Relaxed structures from a DFT study of C on O's site next to C on O's site in HfO2 (Pca21)

They can include metastable forms and reference structures, such as a clean host or a free molecule. Learned potentials proposed many of the starting structures, and made any amorphous part.

A periodic cell (C2Hf48O94, charge +2), relaxed in HSE06:
144
Lattice="-5.245 -10.0681 5.0615 -5.245 5.0341 -10.1229 5.245 -5.0341 -10.1229" pbc="T T T"
Hf -0.202 -1.19 -17.662
O -1.396 -4.84 -16.45
O -1.409 0.238 -16.392
O -0.738 -2.205 -15.911
Hf -2.443 -6.186 -15.195
Hf 0.181 -3.877 -15.178
Hf -2.473 -1.173 -15.172
O -3.834 -5.2 -13.932
O -1.204 -4.854 -13.918
O -3.854 -0.187 -13.903
O -1.287 0.136 -13.833
O -4.518 -7.841 -13.38
O -1.912 -7.198 -13.399
O -4.553 -2.859 -13.368
O 0.723 -2.868 -13.371
O -1.941 -2.212 -13.381
Hf -0.167 -6.205 -12.652
Hf -5.424 -6.135 -12.727
Hf -2.767 -8.766 -12.563
Hf -2.809 -3.877 -12.631
Hf 2.442 -3.909 -12.618
Hf -0.245 -1.263 -12.605
Hf -2.822 1.159 -12.619
O -1.46 -9.97 -11.391
O -4.05 -5.213 -11.394
O 1.199 -5.243 -11.37
O -1.417 -4.876 -11.382
O 3.823 -4.85 -11.352
O -4.032 -0.171 -11.379
O -1.421 0.171 -11.353
O -6.054 -7.061 -10.996
O -0.81 -7.298 -10.917
O 1.896 -2.866 -10.852
O -3.505 -7.88 -10.838
O -3.337 -2.866 -10.834
O -0.732 -2.197 -10.831
O -5.931 -2.134 -10.813
O -3.334 2.205 -10.85
C -4.199 -10.445 -10.578
Hf -2.131 -11.495 -10.085
Hf 0.173 -8.892 -10.11
Hf -2.487 -6.224 -10.125
Hf 2.791 -6.211 -10.094
Hf 0.164 -3.88 -10.099
Hf -5.091 -3.845 -10.121
Hf -2.477 -1.177 -10.097
Hf -5.082 1.179 -10.1
Hf -5.48 -8.517 -9.862
C -3.985 -10.295 -9.358
O -6.484 -4.865 -8.853
O -1.231 -4.867 -8.861
O -3.846 -0.186 -8.85
O -1.217 0.192 -8.854
O -1.194 -9.947 -8.846
O -3.859 -5.246 -8.849
O 1.408 -5.216 -8.844
O 4.037 -4.849 -8.817
O -6.461 0.197 -8.848
O -6.971 -7.382 -8.569
O -1.858 -12.289 -8.26
O 0.713 -7.887 -8.33
O -1.897 -7.236 -8.345
O 3.349 -7.192 -8.29
O -4.543 -2.876 -8.3
O 0.697 -2.868 -8.314
O -7.158 -2.172 -8.302
O -1.921 -2.174 -8.306
O -4.523 2.194 -8.303
O -4.501 -7.89 -8.202
Hf -2.747 -8.894 -7.593
Hf 2.462 -8.892 -7.589
Hf -0.162 -6.196 -7.581
Hf -2.794 -3.862 -7.587
Hf -8.039 -3.832 -7.552
Hf 2.453 -3.83 -7.582
Hf -5.411 -1.174 -7.589
Hf -0.184 -1.182 -7.604
Hf -2.775 1.156 -7.596
Hf -0.1 -11.249 -7.531
Hf -5.421 -6.144 -7.532
O -4.024 -10.263 -6.455
O 1.241 -10.236 -6.314
O -1.387 -9.882 -6.34
O -4.029 -5.217 -6.311
O 1.218 -5.208 -6.316
O -6.667 -4.861 -6.319
O -1.407 -4.845 -6.33
O -4.02 -0.197 -6.322
O -1.391 0.177 -6.316
O -9.289 -5.214 -6.216
O -0.691 -12.236 -5.757
O -3.3 -7.917 -5.79
O 1.902 -7.876 -5.799
O -5.996 -7.208 -5.802
O -0.711 -7.195 -5.793
O -3.316 -2.864 -5.778
O -8.583 -2.837 -5.782
O 1.917 -2.834 -5.791
O -5.956 -2.169 -5.786
O -0.698 -2.167 -5.78
O -3.287 2.14 -5.78
Hf -2.464 -11.246 -5.086
Hf -5.076 -8.9 -5.1
Hf 0.175 -8.858 -5.06
Hf -2.445 -6.202 -5.055
Hf 0.177 -3.844 -5.051
Hf -2.437 -1.184 -5.05
Hf 0.165 -13.898 -4.988
Hf -7.718 -6.193 -4.977
Hf -5.067 -3.829 -5.045
O -3.861 -10.26 -3.85
O -1.245 -9.844 -3.834
O -3.827 -5.209 -3.794
O -6.445 -4.827 -3.803
O -1.212 -4.829 -3.794
O -3.833 -0.2 -3.785
O -1.198 0.177 -3.773
O -9.064 -5.2 -3.55
O -1.919 -12.23 -3.305
O -4.523 -7.873 -3.322
O -4.532 -2.852 -3.253
O -7.138 -7.215 -3.238
O -1.913 -7.18 -3.246
O 0.75 -2.833 -3.241
O -1.896 -2.17 -3.23
Hf -2.804 -8.863 -2.574
Hf -5.382 -6.182 -2.59
Hf -0.176 -6.198 -2.518
Hf -2.785 -3.852 -2.516
Hf -0.171 -1.179 -2.473
O -4.014 -10.268 -1.289
O -1.407 -9.787 -1.298
O -4.051 -5.218 -1.261
O -1.418 -4.838 -1.257
O -5.814 -7.309 -0.806
O -3.296 -7.923 -0.718
O -3.354 -2.851 -0.709
O -0.724 -2.18 -0.699
Hf -2.485 -11.154 -0.057
Hf -5.019 -8.976 0.026
Hf -2.453 -6.221 0.005
O -3.818 -10.28 1.319
O -3.827 -5.225 1.278
O -4.522 -7.902 1.802

A periodic cell (C2Hf48O94, charge +1, net moment 1 μB), relaxed in HSE06:
144
Lattice="-5.245 -10.0681 5.0615 -5.245 5.0341 -10.1229 5.245 -5.0341 -10.1229" pbc="T T T"
Hf -0.135 -1.159 -17.758
O -1.415 0.134 -16.453
O -1.386 -4.867 -16.447
O -0.572 -2.258 -15.978
O -3.267 -2.959 -15.869
Hf -2.439 -6.216 -15.175
Hf 0.217 -3.922 -15.167
Hf -2.206 -1.375 -15.166
O -3.833 -5.238 -13.906
O -1.199 -4.858 -13.902
O -1.162 0.136 -13.911
O -4.532 -7.894 -13.368
O -1.898 -7.205 -13.356
O -4.53 -2.874 -13.362
O 0.725 -2.87 -13.382
O -1.864 -2.216 -13.314
Hf -2.773 1.141 -12.701
Hf -2.78 -8.891 -12.643
Hf -5.406 -6.207 -12.645
Hf -0.17 -6.208 -12.604
Hf -2.796 -3.893 -12.626
Hf 2.45 -3.838 -12.619
Hf -0.116 -1.183 -12.612
O -4.024 -0.205 -11.51
O -4.027 -10.258 -11.387
O -1.407 -9.872 -11.379
O -4.039 -5.239 -11.37
O 3.817 -4.856 -11.376
O -1.417 -4.848 -11.357
O -1.398 0.186 -11.41
O 1.204 -5.217 -11.286
O -6.012 -7.265 -10.889
O -3.306 2.142 -10.858
O -3.333 -7.889 -10.83
O -0.714 -7.21 -10.821
O -3.339 -2.871 -10.841
O 1.91 -2.844 -10.839
O -5.966 -2.185 -10.841
O -0.688 -2.166 -10.816
Hf -5.07 1.171 -10.166
Hf -2.448 -11.254 -10.121
Hf -5.062 -8.897 -10.117
Hf 0.169 -8.883 -10.093
Hf -2.446 -6.21 -10.09
Hf -5.079 -3.873 -10.107
Hf 0.167 -3.832 -10.054
Hf -2.459 -1.177 -10.149
Hf 2.776 -6.193 -10.039
O -3.815 -10.259 -8.85
O -6.469 -4.86 -8.856
O 4.046 -4.837 -8.861
O -3.857 -0.194 -8.91
O -6.459 0.193 -8.859
O -1.239 0.215 -8.891
O -1.211 -9.873 -8.848
O -3.837 -5.219 -8.845
O -1.205 -4.843 -8.817
O 1.424 -5.203 -8.629
O -1.923 -2.162 -8.352
O -4.521 2.186 -8.376
O -1.914 -12.241 -8.301
O -4.523 -7.887 -8.325
O 0.718 -7.873 -8.28
O -7.148 -7.24 -8.341
O -1.886 -7.189 -8.28
O 3.345 -7.211 -8.283
O -4.554 -2.867 -8.316
O 0.725 -2.816 -8.316
O -7.168 -2.172 -8.311
Hf -0.166 -11.245 -7.588
Hf -2.78 -8.891 -7.593
Hf 2.467 -8.912 -7.585
Hf -5.417 -6.207 -7.584
Hf -8.04 -3.86 -7.584
Hf -2.803 -3.836 -7.584
Hf -5.427 -1.178 -7.606
Hf -0.179 -1.119 -7.645
Hf -2.8 1.193 -7.628
Hf -0.191 -6.201 -7.511
Hf 2.476 -3.751 -7.499
O -1.405 0.262 -6.353
O 1.223 -10.288 -6.323
O -4.008 -10.244 -6.32
O -1.395 -9.873 -6.324
O -9.283 -5.218 -6.313
O -4.057 -5.211 -6.316
O -6.668 -4.856 -6.327
O -1.473 -4.829 -6.286
O -4.014 -0.201 -6.347
O -0.778 -2.054 -5.902
O -0.711 -12.241 -5.783
O -3.338 -7.888 -5.798
O -5.953 -7.2 -5.785
O -0.714 -7.222 -5.761
O -8.563 -2.868 -5.771
O -3.337 -2.841 -5.787
O 1.797 -2.817 -5.79
O -5.951 -2.177 -5.788
O -3.289 2.144 -5.78
C 1.118 -5.342 -5.549
Hf -2.443 -11.225 -5.068
Hf -5.075 -8.873 -5.066
Hf 0.187 -8.915 -5.053
Hf -7.701 -6.221 -5.06
Hf -5.082 -3.851 -5.052
Hf -2.473 -1.114 -5.103
Hf 0.175 -13.907 -5.043
Hf -2.49 -6.211 -5.05
Hf -0.159 -3.583 -4.83
C 1.326 -5.213 -4.267
O -3.834 -10.241 -3.808
O -1.206 -9.893 -3.792
O -9.071 -5.215 -3.795
O -3.863 -5.223 -3.781
O -6.463 -4.836 -3.793
O -1.237 0.181 -3.792
O -1.304 -4.891 -3.724
O -3.82 -0.213 -3.748
O -1.778 -2.311 -3.446
O -1.908 -12.243 -3.268
O -4.551 -7.895 -3.252
O -1.942 -7.24 -3.254
O -7.159 -7.188 -3.243
O -4.515 -2.842 -3.237
O 0.726 -2.827 -3.14
Hf -2.808 -8.909 -2.513
Hf -0.234 -6.276 -2.509
Hf -5.419 -6.2 -2.52
Hf -2.823 -3.863 -2.503
Hf -0.187 -1.116 -2.481
O -4.046 -10.238 -1.271
O -1.412 -9.898 -1.259
O -4.031 -5.206 -1.253
O -1.414 -4.852 -1.242
O -3.333 -7.894 -0.713
O -5.928 -7.174 -0.694
O -3.331 -2.834 -0.714
O -0.745 -2.165 -0.719
Hf -2.474 -11.248 0.004
Hf -5.085 -8.882 0.002
Hf -2.468 -6.204 0.017
O -3.853 -10.267 1.273
O -3.842 -5.218 1.273
O -4.543 -7.906 1.823

A periodic cell (C2Hf48O94), relaxed in HSE06:
144
Lattice="-5.245 -10.0681 5.0615 -5.245 5.0341 -10.1229 5.245 -5.0341 -10.1229" pbc="T T T"
Hf -0.134 -1.167 -17.75
O -1.383 -4.877 -16.454
O -1.378 0.159 -16.459
O -0.561 -2.253 -15.979
O -3.249 -3.004 -15.841
Hf -2.443 -6.213 -15.177
Hf 0.212 -3.91 -15.173
Hf -2.25 -1.337 -15.182
O -3.837 -5.243 -13.905
O -1.202 -4.857 -13.909
O -1.135 0.148 -13.921
O -4.533 -7.9 -13.362
O -1.904 -7.203 -13.358
O -4.542 -2.88 -13.353
O 0.728 -2.868 -13.384
O -1.866 -2.217 -13.295
Hf -2.82 1.108 -12.763
Hf -2.778 -8.895 -12.648
Hf -5.405 -6.209 -12.641
Hf -0.173 -6.203 -12.61
Hf -2.795 -3.881 -12.63
Hf 2.449 -3.842 -12.625
Hf -0.131 -1.181 -12.625
O -4.025 -0.214 -11.511
O -4.009 -10.263 -11.391
O -1.401 -9.87 -11.38
O -4.038 -5.236 -11.37
O -1.414 -4.846 -11.359
O 3.815 -4.846 -11.373
O -1.411 0.187 -11.423
O 1.206 -5.218 -11.296
O -5.982 -7.242 -10.871
O -5.957 -2.173 -10.854
O -3.317 2.137 -10.87
O -3.316 -7.89 -10.83
O -0.707 -7.204 -10.818
O -3.331 -2.877 -10.828
O 1.912 -2.847 -10.837
O -0.685 -2.162 -10.807
Hf -2.454 -1.173 -10.156
Hf -5.065 1.174 -10.173
Hf -2.445 -11.254 -10.122
Hf -5.054 -8.9 -10.124
Hf 0.172 -8.879 -10.086
Hf -2.441 -6.209 -10.084
Hf -5.082 -3.864 -10.115
Hf 0.169 -3.834 -10.058
Hf 2.782 -6.191 -10.046
O -3.804 -10.256 -8.854
O -6.466 -4.855 -8.853
O 4.045 -4.844 -8.861
O -3.855 -0.197 -8.913
O -6.457 0.196 -8.864
O -1.236 0.206 -8.889
O -1.207 -9.874 -8.847
O -3.838 -5.219 -8.846
O -1.203 -4.837 -8.815
O 1.421 -5.204 -8.655
O -4.517 2.179 -8.374
O -1.914 -12.239 -8.298
O -4.516 -7.885 -8.323
O 0.714 -7.876 -8.26
O -7.154 -7.246 -8.344
O -1.88 -7.187 -8.274
O 3.339 -7.207 -8.273
O -4.559 -2.867 -8.314
O 0.72 -2.822 -8.312
O -7.167 -2.172 -8.32
O -1.929 -2.16 -8.336
Hf -0.167 -11.245 -7.587
Hf -2.778 -8.889 -7.594
Hf 2.465 -8.907 -7.577
Hf -5.429 -6.218 -7.589
Hf -8.041 -3.858 -7.584
Hf -2.813 -3.838 -7.587
Hf -5.427 -1.173 -7.609
Hf -0.182 -1.135 -7.622
Hf -2.798 1.183 -7.624
Hf -0.172 -6.181 -7.487
Hf 2.474 -3.775 -7.498
O -1.404 0.256 -6.351
O 1.221 -10.302 -6.324
O -4.012 -10.248 -6.324
O -1.396 -9.872 -6.322
O -9.289 -5.218 -6.318
O -4.075 -5.214 -6.318
O -6.679 -4.864 -6.327
O -1.504 -4.845 -6.295
O -4.013 -0.204 -6.348
O -0.756 -2.055 -5.86
O -0.71 -12.241 -5.779
O -3.34 -7.895 -5.795
O -5.953 -7.202 -5.78
O -8.565 -2.87 -5.768
O -3.338 -2.85 -5.772
O 1.84 -2.805 -5.808
O -5.957 -2.183 -5.795
O -3.279 2.141 -5.78
O -0.706 -7.212 -5.742
C 1.163 -5.336 -5.608
Hf -2.446 -11.229 -5.064
Hf -5.085 -8.886 -5.072
Hf -7.713 -6.237 -5.069
Hf -2.51 -6.214 -5.05
Hf -5.095 -3.857 -5.054
Hf -2.463 -1.131 -5.087
Hf 0.171 -13.915 -5.045
Hf 0.192 -8.915 -5.049
Hf -0.102 -3.697 -4.891
C 1.359 -5.211 -4.26
O -3.837 -10.245 -3.807
O -1.21 -9.895 -3.79
O -9.073 -5.22 -3.799
O -3.879 -5.226 -3.782
O -6.473 -4.84 -3.794
O -3.829 -0.208 -3.753
O -1.233 0.198 -3.796
O -1.337 -4.866 -3.737
O -1.907 -12.253 -3.264
O -4.553 -7.896 -3.256
O -1.947 -7.229 -3.254
O -1.862 -2.235 -3.348
O -7.16 -7.195 -3.245
O -4.543 -2.852 -3.232
O 0.701 -2.808 -3.163
Hf -2.807 -8.906 -2.518
Hf -5.42 -6.2 -2.523
Hf -0.227 -6.246 -2.546
Hf -2.832 -3.848 -2.505
Hf -0.195 -1.127 -2.496
O -4.042 -10.231 -1.273
O -1.412 -9.89 -1.26
O -4.032 -5.205 -1.252
O -1.409 -4.841 -1.255
O -3.33 -7.887 -0.718
O -5.925 -7.174 -0.696
O -3.33 -2.84 -0.695
O -0.737 -2.156 -0.7
Hf -2.469 -11.247 0.007
Hf -5.081 -8.883 0
Hf -2.459 -6.198 0.006
O -3.847 -10.253 1.268
O -3.837 -5.216 1.273
O -4.542 -7.9 1.822

A periodic cell (C2Hf48O94, charge +2), relaxed in DD-r2SCAN (21.2% exact exchange):
144
Lattice="-5.2256 -10.0338 5.043 -5.2256 5.0169 -10.086 5.2256 -5.0169 -10.086" pbc="T T T"
Hf -0.205 -1.19 -17.601
O -1.385 -4.825 -16.394
O -1.396 0.238 -16.337
O -0.733 -2.201 -15.849
Hf -2.435 -6.17 -15.142
Hf 0.178 -3.873 -15.127
Hf -2.464 -1.173 -15.12
O -3.827 -5.192 -13.886
O -1.207 -4.837 -13.87
O -3.845 -0.196 -13.856
O -1.285 0.133 -13.788
O -4.508 -7.828 -13.322
O -1.913 -7.172 -13.34
O -4.542 -2.862 -13.311
O 0.714 -2.872 -13.314
O -1.939 -2.203 -13.324
Hf -5.405 -6.119 -12.685
Hf -0.166 -6.188 -12.609
Hf -2.798 -3.871 -12.589
Hf 2.434 -3.904 -12.575
Hf -0.242 -1.261 -12.562
Hf -2.81 1.149 -12.576
Hf -2.757 -8.746 -12.519
O -4.028 -5.206 -11.357
O -1.448 -9.937 -11.347
O 1.202 -5.237 -11.332
O -1.404 -4.858 -11.344
O 3.817 -4.832 -11.314
O -4.01 -0.181 -11.34
O -1.408 0.171 -11.317
O -0.801 -7.272 -10.869
O -6.024 -7.035 -10.949
O -3.489 -7.863 -10.789
O -3.318 -2.869 -10.785
O 1.896 -2.87 -10.804
O -0.722 -2.186 -10.783
O -5.902 -2.125 -10.764
O -3.316 2.186 -10.802
C -4.177 -10.416 -10.546
Hf 0.171 -8.871 -10.076
Hf -2.478 -6.204 -10.092
Hf 2.779 -6.194 -10.062
Hf 0.162 -3.874 -10.066
Hf -5.072 -3.84 -10.087
Hf -2.469 -1.177 -10.064
Hf -5.064 1.167 -10.067
Hf -2.121 -11.462 -10.046
Hf -5.455 -8.494 -9.83
C -3.976 -10.275 -9.328
O -1.194 -9.914 -8.814
O -3.853 -5.24 -8.82
O 1.396 -5.209 -8.816
O -6.468 -4.848 -8.822
O -1.234 -4.849 -8.832
O 4.014 -4.833 -8.789
O -3.839 -0.196 -8.822
O -6.444 0.196 -8.82
O -1.219 0.191 -8.827
O -6.948 -7.356 -8.531
O 0.703 -7.874 -8.291
O -1.895 -7.208 -8.306
O 3.329 -7.166 -8.254
O -4.533 -2.88 -8.26
O 0.688 -2.872 -8.275
O -7.139 -2.164 -8.262
O -1.922 -2.164 -8.267
O -4.512 2.175 -8.264
O -1.857 -12.245 -8.219
O -4.49 -7.878 -8.16
Hf -2.732 -8.869 -7.566
Hf 2.454 -8.869 -7.565
Hf -0.16 -6.178 -7.557
Hf -2.783 -3.856 -7.563
Hf 2.445 -3.824 -7.558
Hf -5.391 -1.175 -7.564
Hf -0.183 -1.181 -7.581
Hf -2.765 1.144 -7.571
Hf -0.098 -11.216 -7.504
Hf -5.401 -6.128 -7.507
Hf -8.009 -3.827 -7.527
O -4 -10.241 -6.434
O 1.243 -10.212 -6.295
O -1.373 -9.848 -6.319
O -4.007 -5.211 -6.292
O 1.222 -5.201 -6.297
O -6.635 -4.844 -6.296
O -1.394 -4.827 -6.31
O -3.998 -0.208 -6.303
O -1.378 0.176 -6.298
O -9.247 -5.206 -6.199
O -3.28 -7.902 -5.758
O 1.9 -7.862 -5.77
O -5.968 -7.181 -5.769
O -0.702 -7.168 -5.764
O -8.546 -2.841 -5.752
O 1.917 -2.836 -5.762
O -5.927 -2.161 -5.755
O -0.688 -2.157 -5.751
O -0.682 -12.192 -5.725
O -3.298 -2.868 -5.747
O -3.268 2.116 -5.748
Hf -2.456 -11.211 -5.071
Hf -5.058 -8.876 -5.085
Hf 0.165 -13.859 -4.972
Hf 0.174 -8.835 -5.045
Hf -7.691 -6.176 -4.96
Hf -2.437 -6.184 -5.039
Hf -5.049 -3.825 -5.029
Hf 0.176 -3.838 -5.036
Hf -2.429 -1.184 -5.036
O -3.855 -10.237 -3.839
O -1.248 -9.81 -3.824
O -3.82 -5.201 -3.784
O -6.431 -4.808 -3.787
O -1.214 -4.812 -3.784
O -3.826 -0.211 -3.776
O -1.202 0.177 -3.763
O -9.037 -5.192 -3.544
O -1.919 -12.186 -3.284
O -4.513 -7.859 -3.301
O -7.118 -7.189 -3.216
O -1.913 -7.153 -3.224
O -4.522 -2.856 -3.232
O 0.741 -2.836 -3.221
O -1.896 -2.161 -3.209
Hf -2.793 -8.84 -2.567
Hf -5.362 -6.166 -2.582
Hf -0.174 -6.181 -2.511
Hf -2.774 -3.846 -2.51
Hf -0.17 -1.178 -2.467
O -3.993 -10.242 -1.29
O -1.395 -9.754 -1.297
O -4.028 -5.212 -1.26
O -1.405 -4.822 -1.256
O -5.785 -7.284 -0.796
O -3.278 -7.91 -0.706
O -3.336 -2.854 -0.698
O -0.715 -2.171 -0.688
Hf -2.475 -11.121 -0.059
Hf -5.001 -8.955 0.021
Hf -2.445 -6.203 0.002
O -3.811 -10.258 1.31
O -3.819 -5.218 1.27
O -4.512 -7.888 1.804

A periodic cell (C2Hf48O94, charge +1, net moment 1 μB), relaxed in DD-r2SCAN (21.2% exact exchange):
144
Lattice="-5.2256 -10.0338 5.043 -5.2256 5.0169 -10.086 5.2256 -5.0169 -10.086" pbc="T T T"
Hf -0.135 -1.157 -17.695
O -1.375 -4.849 -16.391
O -1.403 0.136 -16.393
O -0.562 -2.247 -15.913
O -3.248 -2.962 -15.799
Hf -2.432 -6.196 -15.123
Hf 0.215 -3.915 -15.115
Hf -2.196 -1.374 -15.11
O -3.827 -5.23 -13.859
O -1.203 -4.838 -13.856
O -1.164 0.137 -13.862
O -4.522 -7.878 -13.31
O -1.899 -7.176 -13.299
O -4.521 -2.875 -13.305
O 0.716 -2.871 -13.325
O -1.863 -2.205 -13.256
Hf -2.76 1.135 -12.655
Hf -2.77 -8.865 -12.6
Hf -5.386 -6.188 -12.603
Hf -0.17 -6.188 -12.561
Hf -2.786 -3.886 -12.584
Hf 2.441 -3.831 -12.576
Hf -0.114 -1.181 -12.568
O -4 -0.214 -11.469
O -1.385 0.189 -11.37
O -4.006 -10.232 -11.349
O -1.395 -9.835 -11.341
O -4.017 -5.23 -11.332
O -1.404 -4.828 -11.319
O 3.81 -4.837 -11.336
O 1.206 -5.207 -11.25
O -3.315 -7.872 -10.782
O -5.985 -7.236 -10.84
O -0.706 -7.181 -10.773
O -3.321 -2.872 -10.793
O 1.908 -2.844 -10.791
O -5.938 -2.172 -10.794
O -0.68 -2.154 -10.766
O -3.288 2.126 -10.809
Hf -2.441 -11.217 -10.086
Hf -5.046 -8.873 -10.083
Hf 0.166 -8.859 -10.06
Hf -2.44 -6.19 -10.058
Hf -5.062 -3.864 -10.074
Hf -2.451 -1.174 -10.116
Hf -5.052 1.162 -10.131
Hf 2.764 -6.173 -10.004
Hf 0.166 -3.825 -10.021
O -3.851 -0.203 -8.881
O -1.242 0.216 -8.862
O -3.809 -10.233 -8.821
O -1.215 -9.837 -8.82
O -3.831 -5.21 -8.816
O -6.454 -4.84 -8.827
O -1.209 -4.825 -8.789
O 4.021 -4.816 -8.828
O -6.443 0.195 -8.831
O 1.41 -5.193 -8.606
O -1.914 -12.196 -8.261
O -4.514 -7.871 -8.286
O -7.128 -7.21 -8.302
O -4.545 -2.868 -8.277
O 0.715 -2.817 -8.277
O -7.149 -2.16 -8.273
O -1.924 -2.15 -8.313
O -4.511 2.169 -8.337
O 0.708 -7.857 -8.241
O -1.887 -7.162 -8.244
O 3.325 -7.183 -8.242
Hf -0.166 -11.208 -7.564
Hf -2.77 -8.866 -7.567
Hf 2.457 -8.887 -7.56
Hf -5.397 -6.187 -7.56
Hf -8.01 -3.852 -7.559
Hf -2.793 -3.827 -7.56
Hf -5.407 -1.174 -7.582
Hf -0.179 -1.117 -7.621
Hf -2.79 1.184 -7.603
Hf -0.194 -6.182 -7.488
Hf 2.465 -3.746 -7.475
O 1.224 -10.262 -6.304
O -3.986 -10.218 -6.301
O -1.384 -9.839 -6.305
O -9.241 -5.21 -6.294
O -4.035 -5.202 -6.297
O -6.636 -4.836 -6.308
O -1.461 -4.809 -6.266
O -3.994 -0.207 -6.329
O -1.393 0.263 -6.334
O -0.768 -2.041 -5.873
O -0.702 -12.196 -5.752
O -3.321 -7.871 -5.768
O -5.926 -7.171 -5.756
O -3.319 -2.84 -5.757
O 1.793 -2.816 -5.761
O -5.923 -2.164 -5.759
O -0.71 -7.197 -5.736
O -8.527 -2.869 -5.741
O -3.271 2.125 -5.749
C 1.119 -5.328 -5.535
Hf -2.436 -11.19 -5.052
Hf -5.058 -8.848 -5.051
Hf -2.465 -1.112 -5.087
Hf 0.173 -13.866 -5.028
Hf 0.184 -8.89 -5.038
Hf -7.674 -6.2 -5.044
Hf -2.483 -6.192 -5.034
Hf -5.065 -3.842 -5.037
Hf -0.156 -3.577 -4.821
C 1.314 -5.212 -4.254
O -3.828 -10.214 -3.798
O -1.21 -9.857 -3.781
O -9.046 -5.205 -3.786
O -3.855 -5.212 -3.771
O -6.447 -4.817 -3.783
O -1.239 0.183 -3.781
O -1.306 -4.873 -3.716
O -3.814 -0.222 -3.738
O -1.779 -2.297 -3.423
O -1.909 -12.197 -3.247
O -4.541 -7.878 -3.231
O -7.139 -7.159 -3.222
O -1.941 -7.211 -3.233
O -4.506 -2.842 -3.217
O 0.716 -2.832 -3.12
Hf -2.797 -8.884 -2.508
Hf -0.232 -6.253 -2.505
Hf -5.398 -6.18 -2.513
Hf -2.812 -3.853 -2.496
Hf -0.186 -1.117 -2.476
O -4.024 -10.212 -1.271
O -1.4 -9.861 -1.259
O -4.01 -5.197 -1.252
O -1.402 -4.833 -1.243
O -3.315 -7.878 -0.702
O -5.9 -7.145 -0.682
O -3.314 -2.834 -0.703
O -0.736 -2.154 -0.705
Hf -2.466 -11.21 0
Hf -5.068 -8.858 -0.001
Hf -2.46 -6.185 0.013
O -3.847 -10.242 1.264
O -3.835 -5.208 1.264
O -4.533 -7.89 1.826
